Relaxed structures: amorphous Ti46Hf27Zr27 oxide

A learned potential made each cell by melting and quenching, and DFT then relaxed it at 0 K.

A cell of the glass, with its volume free (Hf9O66Ti15Zr9), relaxed in r2SCAN+rVV10:
99
Lattice="10.5266 0 0 0 10.5266 0 0 0 10.5266" pbc="T T T"
O 9.342 5.434 0.024
O 4.056 8.147 0.082
O 6.79 5.881 0.287
O 8.076 0.506 0.35
O 1.11 1.041 0.821
Ti 2.264 2.62 0.812
O 1.217 4.226 1.145
O 4.538 5.753 1.136
Hf 0.291 6.297 1.147
O 6.81 3.062 1.17
O 6.878 8.811 1.337
Hf 4.868 9.575 1.34
O 4.054 2.941 1.39
Zr 8.546 1.973 1.743
Ti 6.226 4.737 1.745
O 2.079 7.136 1.655
O 10.123 8.156 1.657
O 5.451 0.9 1.833
Zr 1.027 9.776 1.797
O 3.121 10.279 2.263
O 9.72 0.079 2.377
Zr 8.482 9.056 2.604
O 2.071 2.423 2.759
Hf 3.524 6.367 2.815
O 4.59 8.233 2.842
O 9.818 2.946 2.937
O 10.291 5.527 2.901
O 7.504 4.976 2.961
Ti 0.954 3.905 3.132
Hf 4.081 1.897 3.225
O 4.964 4.895 3.3
O 7.955 1.481 3.675
O 2.332 5.036 3.829
O 1.414 9.509 3.879
Ti 3.364 9.302 3.995
O 7.132 9.677 4.022
O 8.695 7.718 4.083
O 5.736 2.524 4.218
O 4.591 0.23 4.371
Hf 8.929 5.725 4.387
O 3.225 7.42 4.582
Ti 6.595 0.827 4.859
Zr 9.36 2.379 4.943
O 0.43 1.189 5.045
O 0.437 3.805 4.955
Hf 5.963 4.533 4.988
O 3.172 2.6 5.119
O 6.957 6.286 5.161
O 8.168 4.111 5.525
O 10.427 6.386 5.602
Hf 7.237 8.237 5.573
Ti 1.055 10.22 5.67
O 2.907 9.421 5.829
Zr 2.294 4.49 5.922
O 4.323 5.349 6.046
O 7.77 1.708 6.139
O 9.985 9.611 6.249
O 6.507 10.064 6.289
Ti 3.596 7.597 6.379
O 5.399 7.92 6.518
O 5.733 3.312 6.695
Ti 3.423 1.794 6.777
O 2.249 6.54 7.074
O 8.332 7.832 7.243
O 1.918 0.799 7.266
Ti 0.299 6.348 7.287
Ti 7.489 3.277 7.414
O 0.943 4.516 7.45
O 3.238 3.43 7.523
O 4.698 0.908 7.654
Zr 5.417 9.597 7.928
O 9.316 2.832 7.98
Ti 4.845 4.512 8.006
Ti 9.502 9.146 7.968
O 6.793 4.987 8.128
O 9.386 5.491 8.08
O 3.523 8.723 8.061
O 0.541 8.101 8.16
O 7.847 10.223 8.458
O 10.223 0.256 8.848
O 4.136 6.141 8.844
O 7.025 2.201 8.895
Ti 8.769 1.445 9.194
Zr 8.025 6.403 9.21
O 6.376 7.927 9.215
Hf 1.679 0.621 9.344
Hf 0.026 4.125 9.318
Zr 2.349 7.62 9.332
O 1.465 2.697 9.532
O 4.892 3.647 9.519
O 1.171 6.005 9.707
O 8.886 8.254 9.788
O 5.639 10.284 9.968
Ti 7.463 9.394 10.1
O 3.434 1.221 10.198
Ti 5.148 6.721 10.223
O 1.653 9.298 10.309
Zr 5.382 1.913 10.451
O 9.43 2.645 10.491

A cell of the glass, with its volume free (Hf9O66Ti15Zr9), relaxed in r2SCAN+rVV10:
99
Lattice="10.4523 0 0 0 10.4523 0 0 0 10.4523" pbc="T T T"
O 7.983 2.982 0.013
O 5.586 8.697 0.049
Ti 7.423 9.365 0.044
O 8.54 0.497 0.055
O 2.848 6.349 0.095
Zr 10.44 10.082 0.291
O 3.794 1.49 0.54
Zr 9.628 6.235 0.63
Hf 0.935 3.31 1.09
Ti 2.439 7.797 1.12
O 5.96 3.595 1.218
O 5.714 6.617 1.407
Hf 4.453 5.02 1.571
O 7.422 8.745 1.727
Hf 7.473 2.182 1.811
O 0.806 7.226 1.773
O 9.572 2.667 2.087
O 2.475 4.316 2.102
O 3.268 9.316 2.101
O 0.14 4.941 2.175
O 8.398 5.853 2.236
O 0.26 10.069 2.159
O 5.955 0.731 2.287
Zr 3.89 0.818 2.402
O 1.856 1.815 2.64
O 3.276 6.734 2.597
O 8.394 0.656 2.974
Ti 1.529 5.908 3.086
Zr 6.854 6.837 3.167
Ti 7.089 9.867 3.338
O 4.205 2.715 3.432
Zr 10.364 1.121 3.477
O 5.384 5.134 3.461
O 7.345 3.203 3.609
O 5.579 8.404 3.622
Hf 9.168 4.487 3.729
Ti 2.376 3.148 4.011
O 8.217 8.304 3.984
Zr 3.638 8.379 4
O 0.48 3.335 4.168
O 1.692 7.588 4.295
Ti 5.665 3.558 4.363
O 0.061 5.965 4.48
O 3.631 10.419 4.485
O 2.513 4.933 4.551
O 7.769 5.715 4.66
O 0.208 9.902 4.784
Zr 10.018 8.025 4.856
O 6.767 10.343 5.019
O 9.701 1.627 5.344
O 2.172 2.122 5.523
O 3.799 7.107 5.658
O 4.856 2.152 5.838
O 9.141 4.039 5.833
O 5.788 4.369 6.023
Hf 1.91 6.261 6.024
Ti 3.454 0.782 6.192
Ti 0.202 3.121 6.272
O 6.314 7.295 6.311
O 8.947 8.804 6.508
Hf 6.912 9.216 6.609
Hf 10.109 0.191 6.672
Zr 7.642 5.227 6.686
O 0.677 7.797 6.674
O 2.004 10.199 6.831
O 1.082 4.689 7.124
O 5.031 10.031 7.127
Ti 4.783 6.524 7.192
O 8.125 0.49 7.348
Ti 4.683 3.262 7.341
O 3.706 4.83 7.475
O 8.955 6.421 7.489
O 0.07 1.982 7.665
O 3.351 1.998 7.845
O 2.63 6.891 7.879
O 7.908 3.717 8.142
O 6.239 5.684 8.223
Ti 9.355 7.889 8.344
Hf 1.826 8.729 8.273
O 4.793 7.771 8.534
O 10.439 9.624 8.513
O 7.437 8.487 8.699
Zr 7.709 1.763 8.785
O 5.766 2.83 8.751
Hf 1.796 5.308 9.009
Ti 4.934 9.701 8.994
O 3.214 10.179 9.114
O 0.396 6.924 9.183
O 6.286 0.396 9.534
Ti 2.707 1.699 9.606
Ti 6.727 4.248 9.767
O 2.409 3.533 9.933
Ti 5.957 6.852 9.934
O 5.012 5.195 10.074
O 0.159 4.642 10.18
O 7.68 5.926 10.187
O 1.644 8.891 10.334
O 1.011 1.438 10.415
O 9.19 8.291 10.41

A cell of the glass, with its volume free (Hf9O68Ti16Zr9), relaxed in r2SCAN+rVV10:
102
Lattice="10.6991 0 0 0 10.6991 0 0 0 10.6991" pbc="T T T"
O 7.925 5.07 0.097
O 1.718 7.597 0.135
Ti 0.584 3.33 0.191
Ti 6.241 1.171 0.511
O 10.673 1.515 0.495
Hf 3.803 3.811 0.608
O 7.514 2.531 0.738
Zr 3.107 9.321 0.826
O 10.281 9.161 0.9
O 9.693 6.537 1.09
O 6.34 8.477 1.142
O 9.997 3.834 1.185
O 5.01 2.333 1.449
O 1.877 3.903 1.414
O 4.748 10.455 1.374
Ti 0.362 0.158 1.501
O 7.355 0.08 1.602
Hf 8.315 8.069 1.663
Hf 0.75 7.215 1.863
Hf 8.332 4.527 2.06
O 2.018 0.334 2.277
O 7.45 6.459 2.491
O 2.42 8.281 2.467
O 4.04 4.563 2.621
Ti 5.818 9.593 2.627
O 6.501 4.177 2.922
O 9.895 0.1 3
Ti 8.196 0.971 3.017
O 8.731 2.672 3.215
Ti 5.169 2.896 3.235
O 1.219 5.755 3.169
O 5.051 7.963 3.217
Ti 2.019 4.042 3.339
O 10.147 7.931 3.291
O 7.632 9.154 3.4
O 6.288 1.339 3.621
Zr 5.694 6.002 3.61
O 9.425 4.997 3.747
O 3.364 2.347 3.797
O 0.622 3.015 3.807
O 4.164 10.166 3.896
Ti 2.697 0.513 3.988
Hf 3.252 8.266 4.381
Zr 9.361 9.402 4.644
O 1.632 9.727 4.581
Ti 9.738 3.324 4.756
O 8.237 0.551 4.895
O 4.024 6.418 4.908
Zr 10.509 6.423 4.892
O 5.413 3.309 5.11
O 2.395 4.282 5.224
O 6.69 6.136 5.278
O 1.656 7.177 5.377
Ti 6.743 1.681 5.521
O 7.885 3.189 5.666
O 9.279 7.701 5.698
O 2.373 1.103 5.84
Zr 3.689 2.756 6.095
O 9.732 4.874 6.077
O 5.099 1.101 6.169
Ti 2.844 5.786 6.242
O 3.47 8.975 6.291
O 10.279 10.205 6.264
O 10.37 2.508 6.411
Zr 7.582 4.989 6.544
Zr 1.645 10.048 6.654
O 3.963 4.569 7.13
O 7.33 0.963 7.234
O 1.22 5.444 7.362
Zr 9.376 0.912 7.617
Hf 10.469 4.033 7.882
O 6.332 4.265 7.912
O 3.435 6.781 7.929
O 5.649 9.135 7.953
O 3.698 2.154 8.068
Ti 3.904 8.651 8.096
Zr 5.443 0.573 8.162
O 1.685 8.556 8.24
O 0.809 0.388 8.28
O 8.713 5.271 8.34
O 3.444 10.475 8.445
O 9.012 2.702 8.73
Ti 4.793 5.352 8.754
O 1.079 2.846 8.935
O 5.873 6.774 8.961
O 9.191 10.229 8.984
Ti 2.339 1.437 9.081
Hf 1.652 6.502 9.08
O 10.383 7.411 9.102
O 5.984 1.992 9.51
Hf 0.162 9.346 9.517
Hf 7.338 3.561 9.621
O 0.184 5.033 9.789
O 3.104 5.181 9.874
Ti 9.134 6.282 9.903
Ti 6.228 8.458 9.89
O 6.303 10.35 9.929
O 4.243 8.455 10.097
O 5.424 4.415 10.275
O 8.037 7.808 10.254
O 2.893 2.119 10.628
O 1.683 10.322 10.58

A cell of the glass, with its volume free (Hf9O66Ti15Zr9), relaxed in r2SCAN+rVV10:
99
Lattice="10.5071 0 0 0 10.5071 0 0 0 10.5071" pbc="T T T"
O 3.056 0.579 0.247
Zr 2.381 6.476 0.167
O 5.697 10.249 0.186
Zr 3.452 2.619 0.318
Zr 7.86 4.403 0.319
Ti 9.906 6.852 0.343
O 0.697 1.844 0.434
O 8.63 0.456 0.534
Ti 1.368 10.439 0.711
O 10.002 3.879 0.946
O 3.55 4.745 0.903
O 9.37 8.372 0.961
O 5.208 2.471 1.227
Ti 5.177 5.733 1.267
O 1.763 8.725 1.315
Ti 5.639 8.679 1.331
Zr 6.699 1.066 1.54
O 7.915 2.725 1.48
O 3.828 7.194 1.509
O 0.747 6.075 1.566
Ti 9.755 1.94 1.69
O 8.684 5.78 1.716
O 0.201 0.229 2.144
O 7.024 9.581 2.216
O 6.327 7.141 2.266
O 2.959 2.57 2.548
O 4.455 9.581 2.487
O 5.997 4.722 2.609
Zr 9.016 9.475 2.611
Ti 10.269 4.792 2.668
Hf 2.827 8.382 2.96
O 8.521 1.023 3.106
O 0.07 2.838 3.101
O 5.783 1.317 3.368
Hf 4.872 3.198 3.365
Ti 7.616 6.284 3.367
O 8.606 7.718 3.671
O 8.989 5.053 4.022
Ti 4.462 0.093 4.146
O 4.157 7.286 4.166
O 1.474 7.376 4.165
Zr 1.981 2.877 4.292
O 0.922 4.748 4.324
O 2.756 9.917 4.261
O 3.429 4.466 4.387
O 9.891 9.84 4.464
Ti 9.339 1.221 4.767
O 3.86 1.77 4.842
O 6.571 6.12 5.032
O 5.56 9.549 5.173
O 0.701 1.51 5.311
O 5.737 3.528 5.253
Hf 2.794 6.222 5.331
Ti 5.551 7.648 5.407
O 8.991 2.909 5.5
Hf 0.282 8.403 5.532
Zr 10.025 4.789 5.929
O 8.087 0.664 6.012
O 9.778 6.88 6.401
O 7.275 8.294 6.428
O 2.524 2.839 6.564
Ti 6.266 4.788 6.628
O 4.375 7.013 6.588
O 1.929 7.802 6.612
Hf 4.594 2.486 6.71
O 1.604 5.277 6.768
O 8.166 4.953 6.916
O 0.375 9.789 6.998
Ti 6.773 10.034 6.952
O 5.268 0.646 7.117
Zr 1.218 1.333 7.298
O 4.329 4.467 7.272
Zr 8.358 2.436 7.456
O 6.468 3.151 7.529
O 10.393 3.475 7.467
Hf 8.225 6.977 7.788
O 2.671 0.067 7.909
Ti 2.567 4.439 8.038
O 6.328 6.274 7.959
O 5.603 9.011 8.195
Hf 1.635 8.768 8.333
O 7.587 0.549 8.406
O 9.985 1.336 8.457
Ti 4.893 7.321 8.704
O 8.731 8.661 8.753
O 2.021 2.669 8.907
Hf 4.416 0.036 9.05
O 3.459 6.047 8.968
O 4.457 2.085 9.083
O 8.568 3.279 9.341
O 3.38 8.548 9.359
Ti 9.07 10.337 9.356
Hf 0.153 3.282 9.575
O 1.399 4.86 9.622
O 8.798 6.011 9.596
O 0.791 7.355 9.628
O 0.517 9.955 9.699
O 6.038 4.934 10.417
O 5.654 7.434 10.364

A cell of the glass, with its volume free (Hf9O66Ti15Zr9), relaxed in r2SCAN+rVV10:
99
Lattice="10.5084 0 0 0 10.5084 0 0 0 10.5084" pbc="T T T"
O 7.725 9.604 0.201
O 4.064 0.677 0.259
Ti 0.419 1.129 0.306
O 9.837 2.961 0.469
Ti 10.294 4.956 0.53
Hf 5.637 7.154 0.669
Ti 3.389 9.482 0.709
O 6.782 1.826 0.816
Zr 3.326 2.494 0.846
O 1.169 6.235 1.118
O 3.601 7.59 1.149
O 1.592 10.439 1.199
O 9.121 6.077 1.521
Ti 8.082 9.068 1.805
O 5.997 5.366 1.9
O 1.649 2.492 1.954
O 9.99 0.912 2.061
O 6.981 7.643 2.142
O 9.879 8.669 2.056
O 3.543 4.203 2.203
O 8.137 3.587 2.376
O 4.621 1.814 2.503
O 0.117 4.432 2.465
O 3.985 9.745 2.592
Zr 6.739 2.012 2.836
Ti 9.759 2.678 2.755
Zr 0.242 6.801 2.824
Ti 0.651 9.916 2.757
O 1.626 8.304 2.869
O 7.488 10.425 2.901
Zr 7.802 5.557 3.097
Ti 4.849 4.98 3.296
O 4.075 6.59 3.387
Hf 1.917 3.885 3.472
Ti 3.441 8.191 3.674
Ti 4.095 0.678 3.837
O 1.986 0.071 3.914
O 8.521 1.853 4.084
O 6.044 3.658 4.063
O 1.305 5.755 4.242
O 9.142 6.916 4.156
O 0.378 2.81 4.39
O 5.829 0.919 4.522
O 2.974 2.258 4.529
O 6.375 6.028 4.588
O 9.912 9.697 4.559
Ti 8.25 10.504 4.702
O 8.486 4.489 4.944
O 3.414 4.653 4.903
O 4.771 8.662 4.878
O 7.515 8.849 5.221
O 2.393 7.991 5.252
Zr 1.588 0.832 5.722
Ti 9.278 7.989 5.74
Ti 6.835 4.245 5.847
O 3.785 0.295 5.901
Ti 3.629 3.209 6.059
Hf 6.124 7.423 6.081
Hf 9.748 3.334 6.153
Zr 2.102 6.107 6.179
O 10.201 1.295 6.287
O 7.743 0.666 6.44
O 0.242 7.341 6.536
O 5.341 2.942 6.56
Hf 5.734 0.606 6.66
O 4.219 6.884 6.653
Hf 3.536 8.802 6.725
O 0.713 4.527 6.759
O 2.325 2.225 7.014
O 8.084 7.099 6.983
O 6.19 5.439 7.085
O 1.767 9.88 7.126
O 7.943 3.443 7.157
O 5.529 9.16 7.267
O 9.468 9.405 7.3
O 3.161 4.555 7.396
Ti 9.275 0.636 7.828
O 2.199 7.301 8.027
O 10.095 2.666 8.284
Hf 0.618 8.711 8.355
O 5.371 1.128 8.476
Hf 1.611 3.445 8.501
Hf 4.953 4.668 8.583
Ti 8.462 6.642 8.813
O 7.947 1.121 9.006
O 10.453 0.05 9.362
O 9.886 7.525 9.41
Zr 8.206 3.082 9.471
O 6.446 3.912 9.536
O 9.024 5.007 9.53
O 1.167 5.033 9.62
O 3.577 3.564 9.656
O 6.979 6.953 9.707
O 4.398 6.158 9.751
O 1.737 1.984 9.94
O 2.141 8.767 9.935
Zr 6.141 0.353 10.111
Zr 2.45 6.728 10.099
O 5.157 9.038 10.492

A cell of the glass, with its volume free (Hf9O68Ti16Zr9), relaxed in r2SCAN+rVV10:
102
Lattice="10.6032 0 0 0 10.6032 0 0 0 10.6032" pbc="T T T"
Zr 8.838 10.09 0.016
Hf 8.44 2.995 0.111
O 3.645 3.558 0.052
O 1.362 5.306 0.237
Ti 2.461 6.875 0.289
O 6.834 10.147 0.254
O 9.632 4.545 0.52
O 5.911 5.104 0.541
O 3.014 8.599 0.659
O 2.272 0.689 1.04
O 9.569 1.352 0.952
O 6.126 7.599 1.183
O 0.206 9.74 1.288
O 1.061 3.164 1.703
O 3.445 5.899 1.704
O 4.716 9.914 1.775
O 7.467 2.947 1.857
O 8.587 9.108 1.927
O 4.574 1.888 1.978
Hf 3.228 3.58 2.008
Hf 0.173 5.028 2.006
Hf 0.56 1.276 2.203
O 1.16 7.105 2.205
Hf 5.452 5.952 2.313
Hf 6.635 9.358 2.265
Ti 3.507 0.488 2.528
Ti 10.183 8.365 2.529
O 9.388 6.646 2.679
Ti 6.236 2.433 3.048
O 5.01 4.063 2.977
O 6.721 0.516 3.269
O 2.553 2.156 3.412
O 1.641 10.531 3.448
O 9.577 4.208 3.454
O 2.049 4.666 3.571
O 6.966 5.824 3.668
O 9.827 1.342 3.817
Zr 2.372 6.642 3.779
O 4.376 6.676 3.981
O 6.151 8.572 3.985
O 10.079 8.954 4.23
O 3.982 10.268 4.203
Ti 8.677 5.939 4.305
O 5.109 1.885 4.622
O 7.394 2.874 4.644
Ti 9.267 3.065 4.873
O 0.413 6.491 4.941
O 2.098 8.355 4.938
Ti 2.274 3.1 5.022
Zr 5.855 10.443 5.08
Ti 9.61 0.094 5.163
Ti 2.36 10.299 5.154
O 0.611 3.187 5.435
Zr 5.834 6.929 5.391
O 8.018 7.165 5.468
O 7.954 10.058 5.617
O 9.02 4.659 5.837
Ti 0.451 8.026 5.837
O 3.625 4.119 5.929
O 2.644 1.445 6.04
Zr 5.606 3.064 6.115
O 0.555 10.256 6.141
O 6.227 5.049 6.211
O 9.402 1.572 6.375
O 5.921 8.699 6.448
O 3.993 6.68 6.709
O 3.425 9.699 6.701
O 5.587 0.935 6.855
O 9.611 8.318 7.136
Ti 7.691 8.638 7.075
O 7.182 2.942 7.488
Zr 7.887 4.945 7.503
O 1.438 7.814 7.476
Ti 3.66 4.965 7.669
Ti 3.216 8.017 7.759
Zr 3.493 0.816 7.885
O 7.378 6.901 7.917
Zr 10.389 1.225 8.12
O 4.427 3.019 8.055
O 1.976 4.555 8.195
O 7.601 9.901 8.331
Hf 6.732 1.179 8.548
O 10.055 5.898 8.482
O 5.209 5.293 8.74
O 1.691 1.011 8.841
O 10.288 3.078 8.946
Ti 10.151 7.722 8.873
O 3.163 9.548 9.049
O 3.113 6.728 9.209
O 5.409 8.002 9.227
O 10.377 9.955 9.179
O 4.94 0.58 9.332
O 8.645 1.299 9.323
Ti 0.518 4.654 9.309
O 7.754 4.74 9.474
Ti 5.207 3.804 9.879
Zr 6.717 6.644 9.91
O 8.706 7.932 10
O 6.505 2.497 10.091
O 0.9 7.859 10.12
Hf 1.573 9.877 10.313
Hf 4.824 9.446 10.375
